Relaxed structures: R-3c AlF3(10-14) on Pm-3m SrTiO3(110)

2 cells of AlF3(10-14) on 3 of SrTiO3(110), with [20-2-1] along [1-11]; the film is strained by −0.3% and −2.4% in the plane and −0.1% along its normal. The learned potential PET-MAD placed the film on the substrate, for up to three pairs of terminations. DFT then relaxed up to 6 Å on each side of the interface, with the rest of the substrate held and the rest of the film rigid, and the same atoms of each slab alone.

The strained slab of R-3c AlF3(10-14) alone (32 Al and 96 F atoms), relaxed in r2SCAN+rVV10:
128
Lattice="3.902 5.5182 0 -7.804 5.5182 0 0 0 34.56" pbc="T T F"
F -2.988 2.126 7.165
F 1.534 3.13 7.243
F -6.689 4.819 7.284
F -2.484 6.032 7.358
Al 0.154 7.845 8.61
Al -5.769 7.911 8.629
Al -3.696 10.585 8.636
F 0.63 1.288 8.676
F -3.275 4.056 8.689
Al -1.902 5.189 8.653
F -0.392 6.14 8.677
F -4.28 8.902 8.695
F -0.918 3.906 9.481
F 2.583 5.563 9.473
F -4.807 6.649 9.491
F -1.342 8.332 9.484
F -2.781 2.029 10.065
F 1.445 3.18 10.097
F -6.689 4.806 10.125
F -2.441 5.941 10.152
Al -0.012 3.594 11.041
Al 1.986 6.321 11.035
F -0.501 1.883 11.054
F -4.4 4.639 11.073
F 0.537 5.288 11.058
Al -3.915 6.354 11.062
F -3.374 8.052 11.074
Al -1.918 9.079 11.058
F -1.449 4.052 12.013
F 2.895 5.121 12.013
F -5.36 6.809 12.014
F -1.009 7.871 12.015
F 0.933 3.271 12.563
F -2.978 6.036 12.585
F 1.362 7.109 12.553
F -2.531 9.861 12.578
F 0.435 0.999 13.545
F -3.467 3.759 13.545
Al -2.038 4.817 13.54
F -0.611 5.878 13.547
Al -5.94 7.576 13.54
Al -0.088 7.578 13.542
F -4.513 8.637 13.547
Al -3.99 10.337 13.542
F -1.11 3.627 14.529
F 2.383 5.292 14.527
F -5.012 6.386 14.529
F -1.519 8.051 14.527
F 1.259 2.847 15.043
F -2.643 5.607 15.043
F 0.863 7.279 15.042
F -3.039 10.038 15.042
F -0.692 1.626 16.04
Al -0.168 3.325 16.035
F -4.594 4.385 16.04
F 0.355 5.024 16.038
Al -4.07 6.084 16.035
Al 1.784 6.083 16.033
F -3.547 7.784 16.038
Al -2.118 8.842 16.033
F -1.599 3.799 17.02
F 2.711 4.893 17.022
F -5.501 6.558 17.02
F -1.191 7.652 17.022
F 0.783 3.027 17.534
F -3.119 5.786 17.534
F 1.179 6.873 17.535
F -2.723 9.632 17.535
F 0.275 0.772 18.53
F -3.627 3.531 18.53
Al -2.198 4.59 18.525
F -0.772 5.651 18.533
Al -6.1 7.349 18.525
Al -0.249 7.35 18.527
F -4.674 8.41 18.533
Al -4.151 10.109 18.527
F -1.271 3.4 19.515
F 2.222 5.065 19.513
F -5.173 6.159 19.515
F -1.68 7.824 19.513
F 1.098 2.62 20.028
F -2.804 5.379 20.028
F 0.702 7.052 20.027
F -3.2 9.811 20.027
F -0.853 1.398 21.026
Al -0.329 3.098 21.02
F -4.755 4.158 21.026
F 0.194 4.797 21.023
Al -4.231 5.857 21.02
Al 1.623 5.856 21.018
F -3.708 7.556 21.023
Al -2.279 8.615 21.018
F -1.798 3.576 21.967
F 2.531 4.638 22.02
F -5.7 6.335 21.967
F -1.371 7.397 22.02
F 0.595 2.789 22.541
F -3.307 5.548 22.541
F 1.04 6.626 22.555
F -2.862 9.385 22.555
F 0.086 0.524 23.495
F -3.816 3.284 23.495
Al -2.382 4.346 23.503
F -0.932 5.393 23.516
Al -6.284 7.105 23.503
Al -0.403 7.093 23.526
F -4.834 8.152 23.516
Al -4.305 9.852 23.526
F -1.484 3.084 24.399
F -5.386 5.843 24.399
F 2.071 4.72 24.53
F -1.831 7.479 24.53
F 0.965 2.325 25.069
F -2.937 5.085 25.069
F 0.523 6.79 25.073
F -3.379 9.549 25.073
F -0.96 1.051 25.834
F -4.862 3.81 25.834
Al -0.582 2.79 25.894
F 0.058 4.444 25.91
Al -4.484 5.549 25.894
F -3.844 7.203 25.91
Al 1.461 5.569 25.987
Al -2.441 8.329 25.987
F -1.575 3.033 27.196
F -5.477 5.793 27.196
F 1.684 5.275 27.585
F -2.218 8.034 27.585

The interface (32 Al, 96 F, 63 O, 21 Sr and 21 Ti atoms), relaxed in r2SCAN+rVV10:
233
Lattice="3.902 5.5182 0 -7.804 5.5182 0 0 0 53.76" pbc="T T F"
O -5.85 4.438 7.127
O -1.948 4.438 7.127
O 1.954 4.438 7.127
O 0.002 2.602 8.033
O -3.9 8.12 8.033
O 0.002 8.12 8.033
Sr 0.002 0.075 8.21
Ti -1.95 3.034 8.156
Ti 1.952 3.034 8.156
Sr -3.901 5.593 8.21
Sr 0.001 5.593 8.21
Ti -1.95 8.552 8.156
O -5.852 6.721 9.446
O -1.95 6.721 9.446
O 1.952 6.721 9.446
O -1.952 3.964 9.706
O 1.951 3.964 9.706
O -1.952 9.482 9.706
O -3.902 5.501 10.941
O 0 5.502 10.941
Ti -5.851 5.583 10.933
Ti -1.949 5.583 10.933
Ti 1.953 5.583 10.933
O -3.902 11.02 10.941
Sr -3.901 2.793 10.98
Sr 0.001 2.793 10.98
Sr -3.901 8.312 10.98
O -1.951 1.38 12.326
O -5.853 4.139 12.326
O -1.951 4.139 12.326
O 1.951 4.139 12.326
O -5.853 6.898 12.326
O -1.951 6.898 12.326
Sr 0 0 13.706
O -3.902 2.759 13.706
Ti -1.951 2.759 13.706
O 0 2.759 13.706
Ti 1.951 2.759 13.706
Sr -3.902 5.518 13.706
Sr 0 5.518 13.706
O -3.902 8.277 13.706
Ti -1.951 8.277 13.706
O -1.951 1.38 15.085
O -5.853 4.139 15.085
O -1.951 4.139 15.085
O 1.951 4.139 15.085
O -5.853 6.898 15.085
O -1.951 6.898 15.085
O 0 0 16.465
Sr -3.902 2.759 16.465
Sr 0 2.759 16.465
Ti -5.853 5.518 16.465
O -3.902 5.518 16.465
Ti -1.951 5.518 16.465
O 0 5.518 16.465
Ti 1.951 5.518 16.465
Sr -3.902 8.277 16.465
O -1.951 1.38 17.844
O -5.853 4.139 17.844
O -1.951 4.139 17.844
O 1.951 4.139 17.844
O -5.853 6.898 17.844
O -1.951 6.898 17.844
Sr 0 0 19.224
O -3.902 2.759 19.224
Ti -1.951 2.759 19.224
O 0 2.759 19.224
Ti 1.951 2.759 19.224
Sr -3.902 5.518 19.224
Sr 0 5.518 19.224
O -3.902 8.277 19.224
Ti -1.951 8.277 19.224
O -1.931 4.137 20.604
O 1.948 4.186 20.566
O -5.828 6.926 20.611
O -1.923 6.869 20.597
O -1.96 9.616 20.628
O -1.998 1.446 20.661
O -0.01 0.092 21.884
Sr 0.034 2.766 21.937
O -3.887 5.503 21.932
Ti -1.94 5.487 21.915
O 0.008 5.477 21.996
Ti 1.954 5.532 21.997
Ti -5.907 5.559 22.027
Sr -3.919 8.298 21.955
Sr -0.048 8.284 21.965
O 2.126 4.116 23.245
O -1.879 6.883 23.339
O -1.996 4.181 23.43
O -5.856 6.803 23.411
O -2.059 9.706 23.434
O 1.916 6.775 23.553
O 0.104 2.88 24.322
Sr -3.883 5.542 24.442
O -3.949 8.065 24.553
Ti -2.076 2.756 24.715
O -3.939 2.969 24.666
Ti 1.938 2.986 24.731
Ti -2.035 8.15 24.682
Sr -0.162 5.416 24.777
Sr -7.683 5.6 24.849
O 2.165 4.372 25.951
O -1.809 6.979 26.113
O -1.442 3.246 26.319
F 1.107 6.594 26.323
F -2.668 9.296 26.315
F 1.109 2.027 26.367
F -4.989 5.647 26.456
F -0.643 0.844 27.448
Al -0.216 2.633 27.535
Al 1.76 5.359 27.476
F 0.3 4.353 27.649
Al -2.152 8.04 27.571
F -4.527 3.585 27.679
Al -4.18 5.323 27.922
F -3.65 7.028 27.857
F -2.663 4.873 28.643
F 1.112 2.134 28.738
F 0.995 6.424 28.755
F -2.938 9.191 28.751
F 2.509 4.428 28.866
F -1.219 2.885 29.048
F -1.416 7.156 28.965
F -5.202 5.583 29.27
F -3.516 2.996 30.126
Al -0.096 6.789 30.121
Al -4.048 9.557 30.112
Al -2.068 4.028 30.151
F -0.648 5.087 30.182
F -7.492 5.763 30.159
Al -6.082 6.854 30.209
F -4.615 7.869 30.189
F -3.037 5.224 31.141
F 0.854 2.531 31.177
F 1.267 6.383 31.209
F -2.668 9.127 31.197
F 2.735 4.381 31.585
F -1.131 7.157 31.587
F -1.503 3.24 31.658
F -5.425 6.04 31.694
F -0.598 1.095 32.672
Al -0.074 2.793 32.665
F -4.5 3.854 32.672
F 0.448 4.494 32.67
Al -3.976 5.553 32.665
Al 1.876 5.553 32.667
F -3.454 7.253 32.67
Al -2.026 8.312 32.667
F 1.358 2.316 33.654
F -2.544 5.075 33.654
F 0.952 6.745 33.652
F -2.95 9.504 33.652
F -1.02 3.101 34.168
F 2.474 4.756 34.167
F -4.921 5.86 34.168
F -1.428 7.515 34.167
F -3.373 3.228 35.163
Al -1.946 4.287 35.159
F -0.518 5.348 35.165
F -7.275 5.987 35.163
Al -5.848 7.047 35.159
Al 0.007 7.046 35.158
F -4.42 8.107 35.165
Al -3.895 9.805 35.158
F 1.032 2.72 36.145
F -2.87 5.479 36.145
F 1.438 6.568 36.147
F -2.464 9.327 36.147
F -1.347 3.49 36.659
F 2.963 4.594 36.66
F -5.249 6.25 36.659
F -0.939 7.353 36.66
F -0.438 1.323 37.658
Al 0.087 3.021 37.65
F -4.34 4.082 37.658
F 0.609 4.721 37.655
Al -3.815 5.78 37.65
Al 2.037 5.781 37.652
F -3.293 7.48 37.655
Al -1.865 8.54 37.652
F 1.519 2.543 38.64
F -2.383 5.302 38.64
F 1.113 6.972 38.638
F -2.789 9.731 38.638
F -0.859 3.328 39.153
F 2.635 4.984 39.152
F -4.761 6.088 39.153
F -1.267 7.743 39.152
F -3.213 3.455 40.148
Al -1.785 4.515 40.145
F -7.115 6.214 40.148
Al -5.687 7.274 40.145
Al 0.168 7.273 40.143
Al -3.734 10.032 40.143
F -0.357 5.575 40.151
F -4.259 8.334 40.151
F 1.19 2.971 41.115
F -2.712 5.73 41.115
F 1.628 6.822 41.117
F -2.274 9.581 41.117
F -1.194 3.749 41.675
F 3.146 4.814 41.673
F -5.096 6.508 41.675
F -0.756 7.573 41.673
F -0.239 1.572 42.616
Al 0.255 3.284 42.634
F -4.141 4.331 42.616
F 0.78 4.989 42.607
Al -3.647 6.043 42.634
Al 2.229 6.029 42.634
F -3.122 7.748 42.607
Al -1.673 8.788 42.634
F 1.711 2.893 43.593
F -2.191 5.653 43.593
F 1.377 7.259 43.613
F -2.525 10.018 43.613
F -0.634 3.562 44.2
F 2.797 5.28 44.196
F -4.536 6.321 44.2
F -1.105 8.039 44.196
F -3.011 3.756 44.941
F -0.12 5.848 44.931
F -6.913 6.515 44.941
F -4.022 8.607 44.931
Al -1.587 4.826 45.048
Al -5.489 7.585 45.048
Al 0.383 7.558 45.064
Al -3.519 10.317 45.064
F -1.932 5.355 46.569
F 0.86 7.445 46.634
F -5.834 8.114 46.569
F -3.042 10.204 46.634

The strained slab of R-3c AlF3(10-14) alone (32 Al and 96 F atoms), relaxed in r2SCAN+rVV10:
128
Lattice="3.902 5.5182 0 -7.804 5.5182 0 0 0 33.6" pbc="T T F"
F -1.145 2.755 6.738
F -1.734 7.312 6.738
F 2.291 4.403 6.854
F -5.225 5.581 6.852
F -0.784 0.818 8.227
Al -0.332 2.549 8.154
F -4.685 3.58 8.213
F 0.232 4.246 8.213
Al 1.734 5.214 8.178
Al -4.279 5.322 8.178
F -3.68 7 8.229
Al -2.201 8.009 8.153
F 1.171 2.063 9.021
F -2.747 4.826 9.009
F 0.752 6.49 9.009
F -3.165 9.264 9.018
F -1.283 2.845 9.616
F -1.605 7.211 9.614
F 2.281 4.452 9.668
F -5.18 5.583 9.669
F -3.565 2.993 10.594
Al -2.152 4.076 10.572
F -0.702 5.107 10.593
F -7.476 5.756 10.604
Al -6.054 6.832 10.591
Al -0.155 6.801 10.571
F -4.6 7.862 10.607
Al -4.056 9.559 10.592
F 0.842 2.525 11.547
F -3.065 5.277 11.543
F 1.282 6.343 11.544
F -2.612 9.104 11.545
F -1.531 3.289 12.09
F 2.808 4.364 12.111
F -5.443 6.055 12.114
F -1.103 7.129 12.088
F -0.604 1.12 13.08
Al -0.08 2.818 13.072
F -4.506 3.879 13.08
F 0.442 4.518 13.077
Al -3.982 5.577 13.072
Al 1.87 5.578 13.074
F -3.46 7.277 13.077
Al -2.032 8.337 13.074
F 1.352 2.341 14.062
F -2.55 5.1 14.062
F 0.946 6.769 14.06
F -2.956 9.529 14.06
F -1.026 3.126 14.575
F 2.468 4.781 14.574
F -4.928 5.885 14.575
F -1.434 7.54 14.574
F -3.38 3.252 15.57
Al -1.952 4.312 15.567
F -0.524 5.372 15.573
F -7.281 6.012 15.57
Al -5.854 7.071 15.567
Al 0.001 7.071 15.565
F -4.426 8.132 15.573
Al -3.901 9.83 15.565
F 1.026 2.744 16.552
F -2.876 5.504 16.552
F 1.432 6.593 16.554
F -2.47 9.352 16.554
F -1.353 3.515 17.067
F 2.957 4.619 17.068
F -5.255 6.274 17.067
F -0.945 7.378 17.068
F -0.444 1.347 18.065
Al 0.081 3.046 18.058
F -4.346 4.107 18.065
F 0.603 4.746 18.063
Al -3.821 5.805 18.058
Al 2.03 5.806 18.06
F -3.299 7.505 18.063
Al -1.871 8.565 18.06
F 1.512 2.568 19.047
F -2.389 5.327 19.047
F 1.107 6.997 19.045
F -2.795 9.756 19.045
F -0.865 3.353 19.561
F 2.629 5.008 19.56
F -4.767 6.112 19.561
F -1.273 7.767 19.56
F -3.219 3.48 20.555
Al -1.791 4.54 20.552
F -0.363 5.6 20.558
F -7.121 6.239 20.555
Al -5.693 7.299 20.552
Al 0.162 7.298 20.551
F -4.265 8.359 20.558
Al -3.74 10.057 20.551
F 1.184 2.996 21.523
F -2.718 5.755 21.523
F 1.622 6.847 21.525
F -2.28 9.606 21.525
F -1.201 3.774 22.082
F 3.14 4.839 22.081
F -5.103 6.533 22.082
F -0.762 7.598 22.081
F -0.246 1.597 23.023
Al 0.249 3.309 23.041
F -4.147 4.356 23.023
F 0.774 5.014 23.014
Al -3.653 6.068 23.041
Al 2.223 6.054 23.041
F -3.128 7.773 23.014
Al -1.679 8.813 23.041
F 1.705 2.918 24.001
F -2.197 5.677 24.001
F 1.371 7.284 24.02
F -2.531 10.043 24.02
F -0.64 3.587 24.608
F 2.791 5.305 24.603
F -4.542 6.346 24.608
F -1.111 8.064 24.603
F -3.017 3.781 25.349
F -0.127 5.873 25.338
F -6.919 6.54 25.349
F -4.029 8.632 25.338
Al -1.593 4.851 25.456
Al -5.495 7.61 25.456
Al 0.377 7.583 25.471
Al -3.525 10.342 25.471
F -1.938 5.38 26.976
F 0.854 7.47 27.042
F -5.84 8.139 26.976
F -3.048 10.229 27.042

The interface (32 Al, 96 F, 63 O, 21 Sr and 21 Ti atoms), relaxed in r2SCAN+rVV10:
233
Lattice="3.902 5.5182 0 -7.804 5.5182 0 0 0 53.76" pbc="T T F"
O -5.85 4.438 7.103
O -1.948 4.438 7.103
O 1.954 4.438 7.103
O 0.002 2.602 8.008
O -3.9 8.12 8.008
O 0.002 8.12 8.008
Ti -1.95 3.034 8.131
Ti 1.952 3.034 8.131
Ti -1.95 8.552 8.131
Sr 0.002 0.075 8.185
Sr -3.901 5.593 8.185
Sr 0.001 5.593 8.185
O -5.852 6.721 9.421
O -1.95 6.721 9.421
O 1.952 6.721 9.421
O -1.952 3.964 9.681
O 1.951 3.964 9.681
O -1.952 9.482 9.681
O -3.902 5.501 10.916
O 0 5.502 10.916
Ti -5.851 5.583 10.909
Ti -1.949 5.583 10.909
Ti 1.953 5.583 10.909
O -3.902 11.02 10.916
Sr -3.901 2.793 10.955
Sr 0.001 2.793 10.955
Sr -3.901 8.312 10.955
O -1.951 1.38 12.301
O -5.853 4.139 12.301
O -1.951 4.139 12.301
O 1.951 4.139 12.301
O -5.853 6.898 12.301
O -1.951 6.898 12.301
Sr 0 0 13.681
O -3.902 2.759 13.681
Ti -1.951 2.759 13.681
O 0 2.759 13.681
Ti 1.951 2.759 13.681
Sr -3.902 5.518 13.681
Sr 0 5.518 13.681
O -3.902 8.277 13.681
Ti -1.951 8.277 13.681
O -1.951 1.38 15.061
O -5.853 4.139 15.061
O -1.951 4.139 15.061
O 1.951 4.139 15.061
O -5.853 6.898 15.061
O -1.951 6.898 15.061
O 0 0 16.44
Sr -3.902 2.759 16.44
Sr 0 2.759 16.44
Ti -5.853 5.518 16.44
O -3.902 5.518 16.44
Ti -1.951 5.518 16.44
O 0 5.518 16.44
Ti 1.951 5.518 16.44
Sr -3.902 8.277 16.44
O -1.951 1.38 17.82
O -5.853 4.139 17.82
O -1.951 4.139 17.82
O 1.951 4.139 17.82
O -5.853 6.898 17.82
O -1.951 6.898 17.82
Sr 0 0 19.199
O -3.902 2.759 19.199
Ti -1.951 2.759 19.199
O 0 2.759 19.199
Ti 1.951 2.759 19.199
Sr -3.902 5.518 19.199
Sr 0 5.518 19.199
O -3.902 8.277 19.199
Ti -1.951 8.277 19.199
O -1.935 4.131 20.545
O -5.857 4.181 20.468
O 1.942 4.15 20.572
O -5.872 6.926 20.624
O -1.935 6.913 20.613
O -1.954 1.402 20.665
Sr -3.91 2.781 21.892
Sr 0.033 2.751 21.943
O -3.912 5.478 21.907
Ti -1.95 5.566 21.943
Sr -3.925 8.264 21.94
O -3.911 10.988 21.943
Ti -5.85 5.513 21.973
O 0.012 5.484 21.992
Ti 1.971 5.544 21.973
O -1.98 9.412 23.047
O -1.962 4.012 23.261
O 1.931 3.982 23.294
O -1.991 6.674 23.408
O -5.867 6.713 23.47
O 2.022 6.634 23.568
O 0.034 8.009 24.487
Ti -1.968 2.83 24.612
Ti -1.857 8.421 24.649
O -0.038 2.723 24.671
Ti 1.963 2.884 24.729
Sr -0.03 5.447 24.671
Sr -3.845 5.631 24.718
O -3.945 8.193 24.705
Sr -3.821 10.943 24.789
O -5.618 4.324 25.546
O 1.907 4.301 26.048
O -2.179 3.883 26.105
F -6.325 6.88 26.269
F -1.596 7.023 26.263
F -3.772 5.731 27.09
F -3.536 9.573 27.078
F -0.599 0.726 27.571
F -4.288 3.154 27.679
Al 2.729 4.345 27.707
Al -2.897 4.366 27.709
Al 0.982 1.462 27.941
F -1.424 5.436 28.03
Al -1.231 7.178 27.986
F -5.551 8.178 28.077
F -2.043 3.128 28.749
F 1.335 4.962 28.694
F -5.991 5.761 28.81
F -2.651 7.672 28.795
F 0.226 2.349 29.272
F -3.602 5.004 29.383
F -0.126 6.905 29.362
F -4.187 9.667 29.447
Al -1.194 2.847 30.301
F -0.628 4.533 30.307
Al -5.027 5.534 30.328
Al 0.776 5.617 30.305
F 2.206 6.659 30.318
F -4.581 7.261 30.31
Al -3.236 8.428 30.335
F -1.731 9.381 30.344
F -2.617 3.304 31.298
F 1.68 4.4 31.282
F -6.507 6.043 31.3
F -2.258 7.172 31.295
F -0.239 2.522 31.799
F 0.146 6.385 31.815
F -4.153 5.285 31.857
F -3.75 9.141 31.876
Al 0.656 1.321 32.809
Al -3.246 4.08 32.809
Al 2.606 4.081 32.811
F -1.82 5.141 32.816
F 3.129 5.78 32.814
Al -1.296 6.84 32.811
F -5.722 7.9 32.816
F -0.773 8.54 32.814
F -2.318 2.89 33.798
F 1.175 4.555 33.796
F -6.22 5.649 33.798
F -2.727 7.314 33.796
F 0.051 2.11 34.312
F -3.851 4.869 34.312
F -0.345 6.542 34.31
F -4.247 9.301 34.31
Al -1.376 2.588 35.303
F -0.853 4.287 35.306
Al -5.278 5.347 35.303
Al 0.576 5.346 35.302
F 2.002 6.407 35.309
F -4.755 7.046 35.306
Al -3.326 8.105 35.302
F -1.9 9.166 35.309
F -2.808 3.062 36.289
F 1.503 4.156 36.291
F -6.709 5.821 36.289
F -2.399 6.915 36.291
F -0.425 2.289 36.803
F -4.327 5.049 36.803
F -0.029 6.135 36.804
F -3.931 8.894 36.804
Al 0.495 1.093 37.794
Al -3.406 3.853 37.794
Al 2.445 3.854 37.796
F -1.98 4.913 37.802
F 2.968 5.553 37.799
Al -1.457 6.613 37.796
F -5.882 7.673 37.802
F -0.934 8.312 37.799
F -2.479 2.662 38.783
F 1.014 4.328 38.782
F -6.381 5.421 38.783
F -2.888 7.087 38.782
F -0.11 1.883 39.297
F -4.012 4.642 39.297
F -0.506 6.314 39.296
F -4.408 9.074 39.296
Al -1.537 2.361 40.289
F -1.014 4.06 40.292
Al -5.439 5.12 40.289
Al 0.415 5.118 40.287
F 1.841 6.179 40.294
F -4.916 6.819 40.292
Al -3.487 7.878 40.287
F -2.061 8.938 40.294
F -2.995 2.83 41.263
F 1.345 3.899 41.258
F -6.897 5.59 41.263
F -2.557 6.659 41.258
F -0.619 2.067 41.819
F -4.521 4.826 41.819
F -0.17 5.884 41.818
F -4.072 8.643 41.818
Al 0.29 0.855 42.784
Al -3.612 3.614 42.784
Al 2.286 3.581 42.781
F -2.155 4.64 42.761
F 2.769 5.297 42.759
Al -1.616 6.34 42.781
F -6.057 7.399 42.761
F -1.133 8.056 42.759
F -2.754 2.376 43.74
F 0.826 3.983 43.725
F -6.656 5.135 43.74
F -3.076 6.742 43.725
F -0.292 1.605 44.35
F -4.194 4.364 44.35
F -0.718 6.042 44.347
F -4.62 8.801 44.347
F -1.244 3.788 45.124
F 1.649 5.878 45.126
F -5.146 6.547 45.124
F -2.253 8.637 45.126
Al -1.801 2.093 45.212
Al 0.247 4.777 45.202
Al -5.703 4.852 45.212
Al -3.655 7.536 45.202
F 0.708 4.088 46.628
F -3.194 6.847 46.628
F -2.56 2.29 46.661
F -6.462 5.049 46.661

The strained slab of R-3c AlF3(10-14) alone (32 Al and 96 F atoms), relaxed in r2SCAN+rVV10:
128
Lattice="3.902 5.5182 0 -7.804 5.5182 0 0 0 33.6" pbc="T T F"
F 0.347 2.375 6.809
F -0.209 6.91 6.813
F -3.676 5.273 6.918
F -3.94 9.598 6.916
Al 0.828 1.659 8.211
Al 2.908 4.338 8.236
Al -3.112 4.46 8.238
Al -1.044 7.122 8.217
F -0.583 0.561 8.267
F -4.495 3.337 8.286
F -1.607 5.425 8.272
F -5.493 8.178 8.28
F -2.134 3.178 9.072
F 1.375 4.837 9.07
F -6.019 5.921 9.085
F -2.549 7.608 9.087
F 0.232 2.455 9.676
F -3.656 5.216 9.735
F -0.094 6.825 9.682
F -3.999 9.597 9.732
Al -1.22 2.869 10.633
Al 0.782 5.592 10.635
F -0.669 4.562 10.652
Al -5.124 5.625 10.656
F 2.193 6.677 10.652
F -4.583 7.324 10.673
Al -3.126 8.351 10.658
F -1.703 9.427 10.677
F -2.658 3.324 11.61
F 1.694 4.389 11.608
F -6.567 6.08 11.612
F -2.215 7.141 11.612
F -0.275 2.547 12.159
F -4.181 5.305 12.176
F 0.156 6.373 12.158
F -3.74 9.132 12.18
Al 0.655 1.33 13.137
Al -3.247 4.089 13.137
Al 2.605 4.09 13.139
F -1.821 5.15 13.144
F 3.128 5.79 13.142
Al -1.297 6.849 13.139
F -5.723 7.909 13.144
F -0.774 8.549 13.142
F -2.319 2.899 14.126
F 1.174 4.564 14.124
F -6.221 5.658 14.126
F -2.728 7.323 14.124
F 0.05 2.119 14.64
F -3.852 4.878 14.64
F -0.346 6.551 14.639
F -4.248 9.31 14.639
Al -1.377 2.597 15.631
F -0.854 4.296 15.634
Al -5.279 5.356 15.631
Al 0.575 5.355 15.63
F 2.001 6.416 15.637
F -4.756 7.056 15.634
Al -3.327 8.114 15.63
F -1.901 9.175 15.637
F -2.808 3.071 16.617
F 1.502 4.165 16.619
F -6.71 5.83 16.617
F -2.4 6.924 16.619
F -0.426 2.299 17.131
F -4.328 5.058 17.131
F -0.03 6.144 17.132
F -3.932 8.903 17.132
Al 0.494 1.103 18.122
Al -3.407 3.862 18.122
Al 2.444 3.863 18.124
F -1.981 4.923 18.13
F 2.968 5.562 18.127
Al -1.458 6.622 18.124
F -5.883 7.682 18.13
F -0.934 8.321 18.127
F -2.48 2.671 19.112
F 1.013 4.337 19.11
F -6.382 5.431 19.112
F -2.889 7.096 19.11
F -0.111 1.892 19.625
F -4.013 4.651 19.625
F -0.507 6.324 19.624
F -4.409 9.083 19.624
Al -1.538 2.37 20.617
F -1.015 4.069 20.62
Al -5.44 5.129 20.617
Al 0.414 5.128 20.615
F 1.84 6.189 20.622
F -4.917 6.828 20.62
Al -3.488 7.887 20.615
F -2.062 8.948 20.622
F -2.996 2.84 21.591
F 1.345 3.908 21.586
F -6.898 5.599 21.591
F -2.558 6.668 21.586
F -0.62 2.076 22.148
F -4.522 4.835 22.148
F -0.171 5.894 22.146
F -4.073 8.653 22.146
Al 0.289 0.864 23.112
Al -3.613 3.623 23.112
Al 2.286 3.59 23.109
F -2.156 4.649 23.089
F 2.768 5.306 23.087
Al -1.616 6.349 23.109
F -6.058 7.408 23.089
F -1.134 8.065 23.087
F -2.755 2.385 24.068
F 0.825 3.992 24.053
F -6.657 5.144 24.068
F -3.077 6.751 24.053
F -0.293 1.614 24.678
F -4.195 4.373 24.678
F -0.719 6.051 24.675
F -4.621 8.81 24.675
Al -1.802 2.102 25.54
F -1.245 3.797 25.452
Al 0.246 4.786 25.53
Al -5.704 4.861 25.54
F 1.648 5.887 25.454
F -5.147 6.556 25.452
Al -3.656 7.545 25.53
F -2.254 8.646 25.454
F -2.561 2.299 26.989
F 0.707 4.097 26.956
F -6.463 5.058 26.989
F -3.195 6.856 26.956
